Crystal record: FrRb2TaTe4 (P-42c)

This crystal was built from FrRb2TaTe4 (I-42m; itself a constructed crystal) by rearranging the Rb and Fr atoms into a pattern of space group P222.

Method
The geometry is from HSE06 (VASP, 450 eV cutoff) under symmetry constraints. Values from r2SCAN (VASP) and the machine-learned potential PET-MAD-S 1.6 follow a separate relaxation.

Computing times, on virtual CPUs of a shared Intel Xeon server
Method | k-points | One run
HSE06 (VASP) | 2×2×2 | 14 min on 16 CPUs
r2SCAN (VASP) | 3×3×3 | 4.2 min on 6 CPUs
r2SCAN+rVV10 (VASP) | 3×3×3 | 8.5 min on 2 CPUs
sX-LDA (VASP) | 2×2×2 | 12 min on 16 CPUs
PET-MAD-S 1.6 | n/a | under 1 s on 1 CPU
One run is the wall time to compute the 16-atom cell from scratch, at fixed geometry with those k-points, plus any analysis of its bands, orbitals and charges, which differs between methods. Semilocal runs correct the energies, forces and stresses of HSE06 (VASP) for a coarse k-mesh, and a single run's time leaves them out.

Spin-orbit coupling is left out of the properties listed below, though the crystal holds Te. The HSE06 k-mesh is coarse, which can put its gap about 0.05 eV off.

Structure
data_FrRb2TaTe4
_symmetry_space_group_name_H-M 'P-42c'
_symmetry_Int_Tables_number 112
_cell_length_a 9.193
_cell_length_b 9.193
_cell_length_c 8.911
_cell_angle_alpha 90
_cell_angle_beta 90
_cell_angle_gamma 90
loop_
_atom_site_label
_atom_site_fract_x
_atom_site_fract_y
_atom_site_fract_z
Rb1 0.5 0 0.25
Rb2 0 0 0.25
Fr1 0.5 0.5 0.25
Te1 0.16 0.3321 0.0802
Ta1 0 0.5 0.25

Stability
At 0 K, PET-MAD-S 1.6 finds a vibration that is very soft or unstable. In HSE06 another ordering, of space group I-42m, lies 5 meV/atom lower.

Properties
Property | HSE06 | r2SCAN | PET-MAD-S 1.6
Band gap (eV) | 2.13 | 1.70 | n/a
Formation energy (eV/atom) | −0.885 | −0.963 | −0.961
Volume per atom (Å³) | 47.07 | 46.42 | 45.84
Harmonic-mean electron mass (m_e) | n/a | 0.830 | n/a
Harmonic-mean hole mass (m_e) | n/a | 1.00 | n/a

In HSE06 the gap is direct in this ordered cell; the valence edge is mainly Te p; the conduction edge is mainly Ta d.